Relaxed point defects in Ti2NbC3 (Pnma)

Each is one defect in a periodic cell, named by the atoms that it adds and removes. Nearby atoms may have rearranged, and its site needn't be the most stable one. Unless it was free, the lattice is the bulk crystal's, which may come from another functional.

O in place of one C atom (C47Nb16OTi32), relaxed in r2SCAN:
96
Lattice="-6.1997 -8.7732 0 6.1997 -8.7732 0 6.1997 0 9.2964" pbc="T T T"
Ti 0.775 -16.45 0.752
C 0.756 -14.253 0.784
Nb -2.315 -12.063 0.788
Ti 0.774 -12.061 0.769
Nb 3.884 -12.064 0.788
C -2.301 -9.87 0.787
C 0.757 -9.871 0.791
C 3.898 -9.871 0.791
Nb -2.315 -7.677 0.776
Ti 0.773 -7.677 0.791
Nb 3.886 -7.677 0.81
C -2.301 -5.483 0.787
C 0.757 -5.482 0.791
C 3.898 -5.482 0.791
Ti 0.774 -3.292 0.769
C 0.756 -1.1 0.784
C 2.327 -16.45 2.331
Ti 2.333 -14.26 2.335
Ti -0.773 -14.239 2.302
C -0.773 -12.062 2.331
C 2.327 -12.063 2.32
C 5.427 -12.065 2.331
Ti -3.867 -9.866 2.335
Ti -0.758 -9.877 2.305
Ti 2.334 -9.877 2.341
Ti 5.426 -9.887 2.302
C -0.784 -7.677 2.338
C 2.328 -7.677 2.319
C 5.439 -7.677 2.338
Ti -0.758 -5.476 2.305
Ti 2.334 -5.476 2.341
C 2.327 -3.291 2.32
Ti -2.285 -7.677 3.823
Nb 6.917 -7.677 3.779
C 0.805 -14.266 3.865
C 3.848 -14.268 3.869
Nb 0.781 -12.057 3.857
Ti 3.874 -12.059 3.875
C -2.352 -9.858 3.869
C 0.798 -9.871 3.86
C 3.855 -9.875 3.861
C 7.004 -9.86 3.865
Nb 0.801 -7.677 3.862
Ti 3.851 -7.677 3.879
C 0.798 -5.482 3.86
C 3.855 -5.478 3.861
Nb 0.781 -3.296 3.857
Ti 3.874 -3.294 3.875
Nb 5.409 -14.261 5.436
Ti 2.333 -14.194 5.419
C 2.342 -12.084 5.437
C 5.402 -12.063 5.437
Nb -0.791 -9.865 5.436
Ti 2.33 -9.873 5.418
Nb 5.416 -9.866 5.433
Ti 8.533 -9.933 5.419
C -0.813 -7.677 5.437
C 2.342 -7.677 5.438
C 5.418 -7.677 5.436
O 8.563 -7.677 5.443
Ti 2.33 -5.48 5.418
Nb 5.416 -5.487 5.433
C 2.342 -3.269 5.437
C 5.402 -3.291 5.437
Ti 3.931 -16.45 7.028
C 3.866 -14.266 6.969
Ti 3.872 -12.058 6.965
Ti 6.96 -12.067 6.988
C 0.774 -9.874 6.968
C 3.871 -9.873 6.974
C 6.979 -9.858 6.963
C 10.065 -9.86 6.969
Ti 0.781 -7.677 6.983
Ti 3.851 -7.677 6.959
Ti 6.907 -7.677 7.05
C 0.774 -5.479 6.968
C 3.871 -5.48 6.974
C 6.979 -5.495 6.963
Ti 3.872 -3.295 6.965
Ti 6.96 -3.286 6.988
C 5.43 -16.45 8.491
Ti 5.438 -14.246 8.535
C 2.302 -12.063 8.509
C 5.441 -12.063 8.502
C 8.501 -12.063 8.509
Nb 2.311 -9.876 8.504
Ti 5.423 -9.877 8.533
Nb 8.514 -9.863 8.511
C 2.302 -7.677 8.508
C 5.451 -7.677 8.497
C 8.501 -7.677 8.493
Nb 2.311 -5.477 8.504
Ti 5.423 -5.476 8.533
Nb 8.514 -5.49 8.511
C 5.441 -3.29 8.502
Ti 5.438 -1.107 8.535

Cl in place of one C atom (C47ClNb16Ti32), relaxed in r2SCAN:
96
Lattice="-6.1997 -8.7732 0 6.1997 -8.7732 0 6.1997 0 9.2964" pbc="T T T"
Ti 0.787 -16.448 0.743
C 0.759 -14.246 0.783
Nb -2.317 -12.061 0.789
Ti 0.779 -12.06 0.771
Nb 3.883 -12.063 0.79
C -2.301 -9.871 0.787
C 0.759 -9.873 0.792
C 3.896 -9.873 0.793
Nb -2.323 -7.675 0.765
Ti 0.779 -7.675 0.8
Nb 3.872 -7.675 0.818
C -2.301 -5.479 0.786
C 0.759 -5.477 0.792
C 3.896 -5.477 0.793
Ti 0.779 -3.291 0.77
C 0.759 -1.104 0.783
C 2.326 -16.448 2.332
Ti 2.333 -14.256 2.335
Ti -0.783 -14.221 2.295
C -0.773 -12.06 2.33
C 2.328 -12.055 2.316
Ti -3.867 -9.867 2.335
Ti -0.749 -9.89 2.297
Ti 2.334 -9.88 2.34
Ti 5.417 -9.902 2.295
C -0.749 -7.675 2.305
C 2.329 -7.675 2.319
C 5.402 -7.675 2.303
Ti -0.749 -5.461 2.297
Ti 2.334 -5.47 2.339
C -0.772 -3.291 2.33
C 2.328 -3.295 2.316
Ti -2.183 -7.675 3.716
Nb 6.832 -7.676 3.692
Nb 0.775 -12.041 3.847
Nb 0.774 -3.309 3.847
C 0.803 -14.26 3.862
C 3.856 -14.258 3.865
Ti 3.884 -12.04 3.864
C -2.344 -9.866 3.865
C 0.801 -9.867 3.857
C 3.855 -9.874 3.858
C 7.003 -9.864 3.862
Nb 0.818 -7.675 3.864
Ti 3.836 -7.675 3.882
C 0.802 -5.483 3.857
C 3.855 -5.476 3.858
Ti 3.884 -3.31 3.864
Nb 5.41 -14.259 5.437
Ti 2.336 -14.031 5.418
C 5.406 -12.06 5.437
C 2.346 -12.028 5.438
Ti 8.536 -10.092 5.418
Nb -0.79 -9.864 5.437
Ti 2.333 -9.865 5.418
Nb 5.421 -9.865 5.433
C -0.799 -7.675 5.441
C 2.346 -7.674 5.439
C 5.412 -7.675 5.434
Ti 2.333 -5.485 5.418
Nb 5.421 -5.485 5.433
C 2.346 -3.322 5.438
C 5.406 -3.29 5.437
Cl 8.57 -7.675 5.474
C 3.875 -14.257 6.975
Ti 6.954 -12.081 6.997
Ti 3.884 -12.04 6.974
C 0.78 -9.873 6.97
C 3.873 -9.871 6.977
C 6.977 -9.866 6.968
C 10.075 -9.867 6.975
Ti 0.808 -7.675 6.983
Ti 3.839 -7.675 6.959
C 0.78 -5.477 6.97
C 3.873 -5.479 6.977
C 6.977 -5.484 6.968
Ti 3.885 -3.31 6.975
Ti 6.954 -3.269 6.997
Ti 4.058 -16.448 7.149
Ti 6.812 -7.675 7.144
C 5.478 -16.448 8.533
Ti 5.452 -14.228 8.546
C 2.304 -12.058 8.512
C 5.443 -12.061 8.504
C 8.504 -12.066 8.511
Nb 2.315 -9.881 8.506
Ti 5.417 -9.891 8.542
Nb 8.516 -9.865 8.513
C 2.307 -7.675 8.508
C 5.417 -7.675 8.53
C 8.501 -7.675 8.494
Nb 2.315 -5.47 8.506
Ti 5.417 -5.459 8.542
Nb 8.516 -5.485 8.512
C 5.443 -3.289 8.503
Ti 5.452 -1.122 8.546

H in place of one C atom (C47HNb16Ti32), relaxed in r2SCAN:
96
Lattice="-6.1997 -8.7732 0 6.1997 -8.7732 0 6.1997 0 9.2964" pbc="T T T"
Ti 0.781 -16.45 0.751
C 0.758 -14.252 0.782
Nb -2.317 -12.064 0.789
Ti 0.776 -12.061 0.768
Nb 3.883 -12.062 0.789
C -2.303 -9.872 0.783
C 0.758 -9.872 0.793
C 3.895 -9.871 0.794
Nb -2.323 -7.677 0.767
Ti 0.775 -7.677 0.794
Nb 3.884 -7.677 0.818
C -2.303 -5.482 0.783
C 0.758 -5.481 0.793
C 3.895 -5.482 0.794
Ti 0.776 -3.292 0.768
C 0.758 -1.101 0.782
Ti 2.334 -14.264 2.343
Ti -0.77 -14.234 2.307
C -0.775 -12.061 2.331
C 2.327 -12.059 2.316
C 5.425 -12.065 2.331
Ti -3.866 -9.862 2.343
Ti -0.757 -9.886 2.303
Ti 2.334 -9.879 2.34
Ti 5.429 -9.893 2.307
C -3.869 -7.677 2.328
C -0.784 -7.677 2.335
C 2.328 -7.677 2.319
C 5.442 -7.677 2.341
Ti -0.757 -5.467 2.303
Ti 2.334 -5.474 2.34
C 2.327 -3.294 2.316
Ti -2.246 -7.677 3.782
Nb 6.904 -7.677 3.774
C 0.808 -14.266 3.868
C 3.847 -14.269 3.867
Nb 0.775 -12.056 3.852
Ti 3.879 -12.052 3.87
C -2.352 -9.857 3.867
C 0.799 -9.871 3.86
C 3.855 -9.876 3.862
C 7.008 -9.861 3.868
Nb 0.805 -7.677 3.869
Ti 3.852 -7.677 3.889
C 0.799 -5.482 3.86
C 3.855 -5.477 3.862
Nb 0.775 -3.297 3.852
Ti 3.879 -3.301 3.87
Nb 5.392 -14.268 5.434
Ti 2.329 -14.128 5.417
C 2.342 -12.076 5.437
C 5.402 -12.063 5.436
Ti 8.528 -9.998 5.417
Nb -0.808 -9.858 5.434
Ti 2.33 -9.879 5.417
Nb 5.429 -9.863 5.435
C -0.816 -7.677 5.436
C 2.342 -7.677 5.438
C 5.415 -7.677 5.439
H 8.558 -7.677 5.417
Ti 2.33 -5.474 5.417
Nb 5.429 -5.49 5.435
C 2.342 -3.277 5.437
C 5.402 -3.29 5.436
C 3.863 -14.27 6.969
C 6.974 -14.25 6.966
Ti 3.877 -12.053 6.969
Ti 6.954 -12.075 6.991
C 0.774 -9.876 6.966
C 3.87 -9.876 6.974
C 6.98 -9.857 6.963
C 10.063 -9.856 6.969
Ti 0.788 -7.677 6.978
Ti 3.848 -7.677 6.954
C 3.87 -5.478 6.974
C 6.98 -5.496 6.963
Ti 3.877 -3.3 6.969
Ti 6.954 -3.279 6.991
Ti 3.972 -16.45 7.069
Ti 6.872 -7.677 7.077
C 5.431 -16.45 8.494
Ti 5.438 -14.238 8.537
C 2.301 -12.062 8.512
C 5.44 -12.064 8.502
C 8.501 -12.064 8.512
Nb 2.309 -9.878 8.504
Ti 5.421 -9.888 8.535
Nb 8.512 -9.858 8.499
C 2.301 -7.677 8.508
C 5.45 -7.677 8.5
C 8.503 -7.677 8.496
Nb 2.309 -5.475 8.504
Ti 5.421 -5.465 8.535
Nb 8.512 -5.495 8.499
C 5.44 -3.289 8.502
Ti 5.438 -1.115 8.537

B in place of one C atom (BC47Nb16Ti32), relaxed in r2SCAN:
96
Lattice="-6.1997 -8.7732 0 6.1997 -8.7732 0 6.1997 0 9.2964" pbc="T T T"
Ti 0.77 -16.45 0.768
C 0.759 -14.257 0.788
Nb -2.312 -12.063 0.788
Ti 0.768 -12.065 0.771
Nb 3.887 -12.063 0.788
C -2.303 -9.87 0.788
C 0.754 -9.876 0.793
C 3.901 -9.873 0.792
Nb -2.314 -7.677 0.787
Ti 0.75 -7.677 0.792
Nb 3.894 -7.677 0.795
C -2.303 -5.483 0.788
C 0.754 -5.477 0.793
C 3.901 -5.48 0.792
Ti 0.768 -3.288 0.771
C 0.759 -1.096 0.788
Ti -0.767 -14.255 2.309
Ti 2.334 -14.257 2.339
C -0.771 -12.064 2.329
C 2.329 -12.064 2.322
Ti -0.764 -9.872 2.31
Ti 2.334 -9.869 2.335
Ti 5.432 -9.872 2.309
C -3.871 -7.677 2.321
C -0.774 -7.677 2.331
C 2.328 -7.677 2.328
C 5.432 -7.677 2.333
Ti -0.764 -5.481 2.31
Ti 2.334 -5.484 2.335
C -0.771 -3.289 2.329
C 2.329 -3.289 2.322
Ti 2.334 -1.096 2.339
C 0.799 -14.256 3.859
C 3.858 -14.255 3.86
Nb 0.789 -12.063 3.861
Ti 3.87 -12.063 3.879
C -2.342 -9.871 3.86
C 0.8 -9.871 3.861
C 3.857 -9.87 3.861
C 6.999 -9.871 3.859
Ti -2.331 -7.677 3.879
Nb 0.791 -7.677 3.862
Ti 3.869 -7.677 3.879
Nb 6.992 -7.677 3.862
C 0.8 -5.482 3.861
C 3.857 -5.483 3.861
Nb 0.789 -3.29 3.861
Ti 3.87 -3.29 3.879
Ti 2.33 -14.257 5.421
Nb 5.412 -14.253 5.436
C 2.343 -12.063 5.434
C 5.401 -12.063 5.435
Nb -0.788 -9.873 5.436
Ti 2.33 -9.87 5.417
Nb 5.415 -9.873 5.437
Ti 8.53 -9.869 5.421
C -0.795 -7.677 5.434
C 2.343 -7.677 5.436
C 5.397 -7.677 5.433
C 8.542 -7.677 5.427
Ti 2.33 -5.483 5.417
Nb 5.415 -5.48 5.437
C 2.343 -3.291 5.434
C 5.401 -3.29 5.435
Ti 3.89 -16.45 6.94
C 3.875 -14.252 6.972
Ti 3.868 -12.062 6.957
Ti 6.963 -12.064 6.985
C 0.773 -9.87 6.968
C 3.87 -9.87 6.976
C 6.968 -9.874 6.965
Ti 0.766 -7.677 6.987
Ti 3.864 -7.677 6.96
Ti 6.938 -7.677 6.96
C 0.773 -5.483 6.968
C 3.87 -5.483 6.976
C 6.968 -5.479 6.965
Ti 3.868 -3.291 6.957
Ti 6.963 -3.289 6.985
C 3.875 -1.101 6.972
C 5.45 -16.45 8.508
Ti 5.427 -14.258 8.527
C 2.301 -12.055 8.508
C 5.442 -12.063 8.509
C 8.5 -12.071 8.508
Nb 2.313 -9.868 8.509
Ti 5.432 -9.868 8.528
Nb 8.514 -9.895 8.51
C 2.301 -7.677 8.508
C 5.433 -7.677 8.508
B 8.501 -7.677 8.507
Nb 2.313 -5.485 8.509
Ti 5.432 -5.485 8.528
Nb 8.514 -5.458 8.51
C 5.442 -3.29 8.509
Ti 5.427 -1.095 8.527

S in place of one C atom (C47Nb16STi32), relaxed in r2SCAN:
96
Lattice="-6.1997 -8.7732 0 6.1997 -8.7732 0 6.1997 0 9.2964" pbc="T T T"
Ti 0.779 -16.45 0.75
C 0.756 -14.249 0.784
Nb -2.317 -12.062 0.788
Ti 0.774 -12.061 0.77
Nb 3.882 -12.064 0.788
C -2.303 -9.873 0.787
C 0.756 -9.874 0.79
C 3.895 -9.874 0.791
Nb -2.325 -7.677 0.771
Ti 0.774 -7.677 0.792
Nb 3.872 -7.677 0.811
C -2.303 -5.48 0.787
C 0.756 -5.479 0.79
C 3.895 -5.479 0.791
Ti 0.774 -3.292 0.77
C 0.756 -1.104 0.784
Ti 2.331 -14.252 2.327
Ti -0.78 -14.234 2.298
C -0.774 -12.061 2.327
C 2.326 -12.059 2.317
Ti -0.756 -9.883 2.301
Ti 2.331 -9.879 2.339
Ti 5.419 -9.892 2.298
C -3.876 -7.677 2.321
C -0.755 -7.677 2.308
C 2.327 -7.677 2.319
C 5.402 -7.677 2.306
Ti -0.756 -5.47 2.301
Ti 2.331 -5.475 2.339
C -0.774 -3.292 2.327
C 2.326 -3.294 2.317
Ti 2.331 -1.101 2.327
Nb 6.869 -7.677 3.726
Nb 0.777 -12.049 3.849
Ti -2.222 -7.677 3.752
Nb 0.777 -3.304 3.849
C 0.793 -14.252 3.853
C 3.859 -14.251 3.858
Ti 3.878 -12.051 3.867
C -2.34 -9.875 3.858
C 0.799 -9.87 3.857
C 3.853 -9.874 3.858
C 6.993 -9.874 3.853
Nb 0.808 -7.677 3.861
Ti 3.844 -7.677 3.876
C 0.799 -5.483 3.857
C 3.853 -5.479 3.858
Ti 3.878 -3.303 3.867
Nb 5.419 -14.256 5.437
Ti 2.334 -14.092 5.416
C 5.403 -12.062 5.436
C 2.343 -12.038 5.436
Ti 8.534 -10.035 5.416
Nb -0.781 -9.87 5.437
Ti 2.331 -9.865 5.418
Nb 5.407 -9.87 5.432
C -0.79 -7.677 5.441
C 2.343 -7.677 5.437
C 5.399 -7.677 5.434
Ti 2.331 -5.488 5.418
Nb 5.407 -5.483 5.432
C 2.343 -3.315 5.436
C 5.403 -3.291 5.436
S 8.56 -7.677 5.466
C 3.879 -14.25 6.981
Ti 6.957 -12.073 6.993
Ti 3.877 -12.05 6.971
C 0.777 -9.874 6.969
C 3.87 -9.872 6.975
C 6.968 -9.874 6.972
Ti 0.796 -7.677 6.984
Ti 3.842 -7.677 6.959
C 0.777 -5.479 6.969
C 3.87 -5.481 6.975
C 6.968 -5.479 6.972
Ti 3.877 -3.303 6.971
Ti 6.957 -3.28 6.993
C 3.879 -1.103 6.981
Ti 4.019 -16.45 7.11
Ti 6.844 -7.677 7.107
C 5.47 -16.45 8.528
Ti 5.445 -14.235 8.54
C 2.302 -12.061 8.51
C 5.441 -12.063 8.506
C 8.501 -12.066 8.51
Nb 2.312 -9.878 8.505
Ti 5.418 -9.884 8.536
Nb 8.513 -9.871 8.519
C 2.304 -7.677 8.507
C 5.419 -7.677 8.525
C 8.498 -7.677 8.504
Nb 2.312 -5.475 8.505
Ti 5.418 -5.469 8.536
Nb 8.513 -5.483 8.519
C 5.441 -3.29 8.506
Ti 5.445 -1.118 8.54

P in place of one C atom (C47Nb16PTi32), relaxed in r2SCAN:
96
Lattice="-6.1997 -8.7732 0 6.1997 -8.7732 0 6.1997 0 9.2964" pbc="T T T"
Ti 0.777 -16.45 0.756
C 0.757 -14.25 0.785
Nb -2.317 -12.062 0.788
Ti 0.772 -12.061 0.77
Nb 3.883 -12.064 0.788
C -2.304 -9.872 0.786
C 0.757 -9.873 0.789
C 3.895 -9.874 0.79
Nb -2.327 -7.677 0.774
Ti 0.775 -7.677 0.785
Nb 3.874 -7.677 0.803
C -2.304 -5.481 0.786
C 0.757 -5.48 0.789
C 3.895 -5.479 0.79
Ti 0.772 -3.292 0.77
C 0.757 -1.103 0.785
Ti 2.331 -14.25 2.327
Ti -0.776 -14.239 2.302
C -0.774 -12.061 2.325
C 2.326 -12.06 2.316
Ti -0.76 -9.88 2.304
Ti 2.332 -9.875 2.339
Ti 5.423 -9.888 2.302
C -3.876 -7.677 2.312
C -0.754 -7.677 2.306
C 2.327 -7.677 2.319
C 5.403 -7.677 2.305
Ti -0.76 -5.473 2.304
Ti 2.332 -5.478 2.339
C -0.774 -3.292 2.325
C 2.326 -3.293 2.316
Ti 2.331 -1.103 2.327
C 0.788 -14.247 3.849
Nb 0.778 -12.054 3.849
C 6.988 -9.88 3.849
Ti -2.233 -7.677 3.774
Nb 6.89 -7.677 3.759
Nb 0.778 -3.299 3.849
C 3.864 -14.245 3.853
Ti 3.876 -12.055 3.867
C -2.335 -9.881 3.853
C 0.8 -9.869 3.857
C 3.854 -9.873 3.858
Nb 0.804 -7.677 3.865
Ti 3.851 -7.677 3.879
C 0.8 -5.484 3.857
C 3.854 -5.48 3.858
Ti 3.876 -3.298 3.867
Nb 5.424 -14.252 5.437
Ti 2.331 -14.113 5.415
C 5.402 -12.063 5.436
C 2.342 -12.034 5.436
Ti 8.531 -10.014 5.415
Nb -0.776 -9.875 5.437
Ti 2.331 -9.868 5.417
Nb 5.403 -9.874 5.433
C -0.779 -7.677 5.441
C 2.342 -7.677 5.437
C 5.386 -7.677 5.436
Ti 2.331 -5.485 5.417
Nb 5.403 -5.479 5.433
C 2.342 -3.319 5.436
C 5.402 -3.291 5.436
P 8.56 -7.677 5.469
C 3.884 -14.244 6.986
Ti 3.874 -12.055 6.968
Ti 6.959 -12.068 6.992
C 0.776 -9.874 6.969
C 3.869 -9.872 6.975
C 6.963 -9.88 6.976
Ti 0.791 -7.677 6.981
Ti 3.846 -7.677 6.955
C 0.776 -5.479 6.969
C 3.869 -5.481 6.975
C 6.963 -5.473 6.976
Ti 3.874 -3.299 6.968
Ti 6.959 -3.285 6.992
C 3.884 -1.109 6.986
Ti 4.008 -16.45 7.088
Ti 6.857 -7.677 7.085
C 5.471 -16.45 8.532
Ti 5.441 -14.237 8.537
C 2.301 -12.062 8.509
C 5.441 -12.063 8.509
C 8.501 -12.065 8.509
Nb 2.312 -9.876 8.506
Ti 5.42 -9.883 8.533
Nb 8.513 -9.874 8.519
C 2.303 -7.677 8.506
C 5.417 -7.677 8.528
C 8.498 -7.677 8.516
Nb 2.312 -5.477 8.506
Ti 5.42 -5.47 8.533
Nb 8.513 -5.479 8.519
C 5.441 -3.291 8.509
Ti 5.441 -1.116 8.537

F in place of one C atom (C47FNb16Ti32), relaxed in r2SCAN:
96
Lattice="-6.1997 -8.7732 0 6.1997 -8.7732 0 6.1997 0 9.2964" pbc="T T T"
Ti 0.78 -16.45 0.741
C 0.755 -14.251 0.781
Nb -2.319 -12.063 0.789
Ti 0.778 -12.061 0.769
Nb 3.881 -12.063 0.789
C -2.302 -9.871 0.785
C 0.756 -9.873 0.792
C 3.896 -9.872 0.792
Nb -2.323 -7.677 0.766
Ti 0.775 -7.677 0.798
Nb 3.875 -7.677 0.817
C -2.302 -5.482 0.785
C 0.756 -5.48 0.792
C 3.896 -5.481 0.792
Ti 0.778 -3.292 0.769
C 0.755 -1.102 0.781
C 2.327 -16.45 2.336
Ti 2.332 -14.265 2.343
Ti -0.78 -14.224 2.296
C -0.775 -12.061 2.332
C 2.326 -12.059 2.317
C 5.424 -12.066 2.332
Ti -0.753 -9.89 2.298
Ti 2.332 -9.882 2.339
Ti 5.42 -9.902 2.296
C -0.777 -7.677 2.329
C 2.327 -7.677 2.319
C 5.432 -7.677 2.331
Ti -0.753 -5.463 2.298
Ti 2.332 -5.471 2.339
C 2.326 -3.294 2.317
Ti 2.332 -1.088 2.343
Nb 6.862 -7.677 3.727
Nb 0.773 -12.048 3.849
Ti -2.22 -7.677 3.754
Nb 0.773 -3.305 3.849
C 0.81 -14.271 3.87
C 3.844 -14.272 3.871
Ti 3.88 -12.045 3.867
C -2.355 -9.855 3.871
C 0.799 -9.871 3.859
C 3.853 -9.877 3.86
C 7.009 -9.855 3.87
Nb 0.813 -7.677 3.865
Ti 3.839 -7.677 3.883
C 0.799 -5.483 3.859
C 3.853 -5.476 3.86
Ti 3.88 -3.308 3.867
Nb 5.396 -14.267 5.434
Ti 2.333 -14.088 5.42
C 2.343 -12.066 5.437
C 5.403 -12.062 5.437
Ti 8.533 -10.039 5.42
Nb -0.804 -9.859 5.434
Ti 2.33 -9.871 5.418
Nb 5.429 -9.861 5.432
C -0.82 -7.677 5.436
C 2.342 -7.677 5.438
C 5.423 -7.677 5.436
Ti 2.33 -5.482 5.418
Nb 5.429 -5.492 5.432
C 2.343 -3.287 5.437
C 5.403 -3.291 5.437
F 8.579 -7.677 5.466
C 3.863 -14.269 6.966
Ti 6.952 -12.08 6.993
Ti 3.882 -12.045 6.972
C 0.775 -9.875 6.967
C 3.871 -9.874 6.975
C 6.982 -9.856 6.961
C 10.062 -9.857 6.966
Ti 0.795 -7.677 6.979
Ti 3.842 -7.677 6.957
C 0.775 -5.478 6.967
C 3.871 -5.479 6.975
C 6.982 -5.498 6.961
Ti 3.882 -3.308 6.972
Ti 6.952 -3.273 6.993
Ti 3.999 -16.45 7.097
Ti 6.848 -7.677 7.107
C 5.442 -16.45 8.501
Ti 5.444 -14.236 8.542
C 2.301 -12.06 8.511
C 5.44 -12.063 8.499
C 8.501 -12.066 8.511
Nb 2.311 -9.881 8.505
Ti 5.418 -9.889 8.54
Nb 8.513 -9.86 8.503
C 2.303 -7.677 8.508
C 5.442 -7.677 8.506
C 8.502 -7.677 8.488
Nb 2.311 -5.472 8.505
Ti 5.418 -5.464 8.54
Nb 8.513 -5.493 8.503
C 5.44 -3.29 8.499
Ti 5.444 -1.117 8.542

As in place of one C atom (AsC47Nb16Ti32), relaxed in r2SCAN:
96
Lattice="-6.1997 -8.7732 0 6.1997 -8.7732 0 6.1997 0 9.2964" pbc="T T T"
Ti 0.784 -16.448 0.754
C 0.759 -14.247 0.785
Nb -2.315 -12.061 0.789
Ti 0.776 -12.059 0.77
Nb 3.884 -12.063 0.789
C -2.301 -9.872 0.787
C 0.759 -9.872 0.79
C 3.897 -9.873 0.791
Nb -2.328 -7.675 0.773
Ti 0.779 -7.675 0.788
Nb 3.872 -7.675 0.806
C -2.301 -5.478 0.787
C 0.759 -5.478 0.79
C 3.897 -5.477 0.791
Ti 0.775 -3.291 0.77
C 0.759 -1.103 0.785
Ti -0.777 -14.233 2.3
Ti 2.333 -14.248 2.327
C -0.771 -12.059 2.325
C 2.328 -12.057 2.316
Ti -3.866 -9.876 2.327
Ti -0.756 -9.882 2.303
Ti 2.333 -9.875 2.339
Ti 5.423 -9.89 2.3
C -3.875 -7.675 2.314
C -0.744 -7.675 2.299
C 2.329 -7.675 2.32
C 5.396 -7.675 2.298
Ti -0.756 -5.468 2.303
Ti 2.333 -5.475 2.339
C -0.771 -3.291 2.325
C 2.328 -3.293 2.316
Ti -2.207 -7.675 3.747
Nb 6.868 -7.675 3.732
C 0.79 -14.244 3.849
Nb 0.779 -12.048 3.848
C 6.989 -9.88 3.849
Nb 0.779 -3.302 3.848
C 3.868 -14.241 3.853
Ti 3.881 -12.05 3.866
C -2.331 -9.882 3.853
C 0.803 -9.868 3.858
C 3.855 -9.872 3.858
Nb 0.81 -7.675 3.865
Ti 3.849 -7.675 3.878
C 0.803 -5.482 3.858
C 3.855 -5.478 3.858
Ti 3.881 -3.3 3.866
Nb 5.426 -14.251 5.439
Ti 2.334 -14.073 5.414
C 5.405 -12.061 5.437
C 2.345 -12.021 5.436
Ti 8.533 -10.05 5.414
Nb -0.773 -9.873 5.439
Ti 2.333 -9.863 5.418
Nb 5.405 -9.872 5.433
C -0.773 -7.675 5.444
C 2.345 -7.675 5.438
C 5.387 -7.675 5.436
Ti 2.333 -5.487 5.418
Nb 5.405 -5.478 5.433
C 2.345 -3.329 5.436
C 5.405 -3.289 5.437
As 8.568 -7.675 5.479
C 3.889 -14.24 6.988
Ti 6.96 -12.07 6.995
Ti 3.879 -12.049 6.972
C 0.78 -9.874 6.97
C 3.871 -9.871 6.976
C 6.964 -9.881 6.978
Ti 0.801 -7.675 6.983
Ti 3.845 -7.675 6.957
C 0.78 -5.477 6.97
C 3.871 -5.479 6.976
C 6.964 -5.47 6.978
Ti 3.879 -3.301 6.972
Ti 6.96 -3.281 6.995
C 3.889 -1.11 6.988
Ti 4.045 -16.448 7.12
Ti 6.831 -7.675 7.111
C 5.485 -16.448 8.543
Ti 5.447 -14.23 8.541
C 2.304 -12.06 8.51
C 5.444 -12.061 8.51
C 8.504 -12.064 8.51
Nb 2.314 -9.876 8.508
Ti 5.42 -9.885 8.537
Nb 8.516 -9.872 8.52
C 2.306 -7.675 8.507
C 5.411 -7.675 8.537
C 8.499 -7.675 8.516
Nb 2.314 -5.474 8.508
Ti 5.42 -5.465 8.536
Nb 8.516 -5.478 8.52
C 5.444 -3.289 8.51
Ti 5.447 -1.12 8.54

Si in place of one C atom (C47Nb16SiTi32), relaxed in r2SCAN:
96
Lattice="-6.1997 -8.7732 0 6.1997 -8.7732 0 6.1997 0 9.2964" pbc="T T T"
Ti 0.784 -16.448 0.76
C 0.761 -14.249 0.786
Nb -2.315 -12.061 0.788
Ti 0.774 -12.059 0.77
Nb 3.884 -12.062 0.788
C -2.302 -9.871 0.786
C 0.76 -9.872 0.79
C 3.897 -9.872 0.792
Nb -2.327 -7.675 0.775
Ti 0.779 -7.675 0.781
Nb 3.873 -7.675 0.802
C -2.302 -5.479 0.786
C 0.76 -5.478 0.789
C 3.897 -5.478 0.792
Ti 0.774 -3.291 0.77
C 0.761 -1.101 0.786
Ti -0.77 -14.238 2.306
Ti 2.334 -14.249 2.33
C -0.772 -12.06 2.324
C 2.328 -12.058 2.316
Ti -3.866 -9.874 2.33
Ti -0.76 -9.881 2.305
Ti 2.334 -9.873 2.338
Ti 5.429 -9.885 2.306
C -3.873 -7.675 2.308
C -0.748 -7.675 2.304
C 2.329 -7.675 2.321
C 5.406 -7.675 2.307
Ti -0.761 -5.469 2.305
Ti 2.334 -5.478 2.338
C -0.771 -3.29 2.324
C 2.328 -3.292 2.315
C 0.79 -14.242 3.849
Nb 0.779 -12.053 3.849
C 6.989 -9.882 3.849
Ti -2.221 -7.675 3.764
Nb 6.896 -7.675 3.768
Nb 0.779 -3.297 3.849
C 3.87 -14.24 3.85
Ti 3.88 -12.053 3.867
C -2.33 -9.883 3.85
C 0.803 -9.867 3.858
C 3.856 -9.871 3.86
Nb 0.803 -7.675 3.866
Ti 3.857 -7.675 3.883
C 0.803 -5.483 3.858
C 3.856 -5.48 3.86
Ti 3.88 -3.297 3.867
Nb 5.421 -14.251 5.438
Ti 2.33 -14.095 5.413
C 5.403 -12.062 5.436
C 2.345 -12.026 5.436
Ti 8.529 -10.029 5.413
Nb -0.779 -9.872 5.438
Ti 2.332 -9.868 5.417
Nb 5.409 -9.872 5.436
C -0.774 -7.675 5.443
C 2.345 -7.675 5.437
C 5.382 -7.675 5.438
Ti 2.332 -5.483 5.417
Nb 5.409 -5.478 5.436
C 2.344 -3.324 5.435
C 5.404 -3.289 5.436
Si 8.572 -7.675 5.481
C 3.889 -14.24 6.989
Ti 3.876 -12.055 6.969
Ti 6.961 -12.067 6.994
C 0.779 -9.873 6.968
C 3.87 -9.871 6.975
C 6.962 -9.882 6.979
Ti 0.796 -7.675 6.98
Ti 3.85 -7.675 6.954
C 0.779 -5.477 6.968
C 3.87 -5.479 6.975
C 6.963 -5.468 6.979
Ti 3.877 -3.296 6.969
Ti 6.961 -3.283 6.994
C 3.889 -1.11 6.989
Ti 4.027 -16.448 7.102
Ti 6.847 -7.675 7.091
C 5.479 -16.448 8.538
Ti 5.441 -14.233 8.537
C 2.303 -12.061 8.51
C 5.444 -12.061 8.511
C 8.503 -12.063 8.51
Nb 2.314 -9.875 8.509
Ti 5.424 -9.884 8.533
Nb 8.515 -9.871 8.514
C 2.304 -7.675 8.506
C 5.416 -7.675 8.532
C 8.502 -7.675 8.523
Nb 2.315 -5.475 8.509
Ti 5.424 -5.466 8.533
Nb 8.514 -5.479 8.514
C 5.444 -3.289 8.511
Ti 5.441 -1.117 8.537
